Relaxed crystal structures

HgCd4S5 (R3m), relaxed in r2SCAN+rVV10:
{"group": "R3m", "cell": {"a": 4.144, "c": 50.699}, "sites": [["Hg", "3a", 0, 0, 0], ["Cd", "3a", 0, 0, 0.1997], ["Cd", "3a", 0, 0, 0.3999], ["Cd", "3a", 0, 0, 0.5995], ["Cd", "3a", 0, 0, 0.7999], ["S", "3a", 0, 0, 0.0503], ["S", "3a", 0, 0, 0.2497], ["S", "3a", 0, 0, 0.45], ["S", "3a", 0, 0, 0.6494], ["S", "3a", 0, 0, 0.8499]]}

Cu2HgGeTe2Se2 (C2), relaxed in r2SCAN+rVV10:
{"group": "C2", "cell": {"a": 12.838, "b": 5.965, "c": 5.95, "beta": 116.75}, "sites": [["Cu", "4c", 0.2498, 0, 0.2773], ["Hg", "2a", 0, 0.5035, 0], ["Ge", "2b", 0, 0.0315, 0.5], ["Te", "4c", 0.1416, 0.7773, 0.8699], ["Se", "4c", 0.134, 0.2424, 0.3976]]}

CsTmHgS3 (Cmcm), relaxed in r2SCAN+rVV10:
{"group": "Cmcm", "cell": {"a": 4.051, "b": 15.428, "c": 10.552}, "sites": [["Cs", "4c", 0, 0.2637, 0.25], ["Tm", "4a", 0, 0, 0], ["Hg", "4c", 0, 0.5568, 0.25], ["S", "4c", 0, 0.9474, 0.25], ["S", "8f", 0, 0.3826, 0.5352]]}

Hg2ZnSe3 (Cc), relaxed in r2SCAN+rVV10:
{"group": "Cc", "cell": {"a": 7.29, "b": 12.711, "c": 7.276, "beta": 109.05}, "sites": [["Hg", "4a", 0, 0.0847, 0], ["Hg", "4a", 0.0058, 0.2569, 0.5009], ["Zn", "4a", 0.0007, 0.4203, -0.0008], ["Se", "4a", 0.1147, 0.4287, 0.3566], ["Se", "4a", 0.1213, 0.2623, 0.8863], ["Se", "4a", 0.1468, 0.0852, 0.3861]]}

Hg2ZnSe3 (Imm2), relaxed in r2SCAN+rVV10:
{"group": "Imm2", "cell": {"a": 4.193, "b": 12.644, "c": 6.016}, "sites": [["Zn", "2a", 0, 0, 0], ["Hg", "4d", 0, 0.3374, 0.0033], ["Se", "4d", 0, 0.1578, 0.2328], ["Se", "2b", 0, 0.5, 0.2823]]}

HgCdO2 (C2/m), relaxed in r2SCAN+rVV10:
{"group": "C2/m", "cell": {"a": 5.908, "b": 3.433, "c": 5.93, "beta": 90.39}, "sites": [["Hg", "2a", 0, 0, 0], ["Cd", "2d", 0, 0.5, 0.5], ["O", "4i", 0.1608, 0, 0.2978]]}
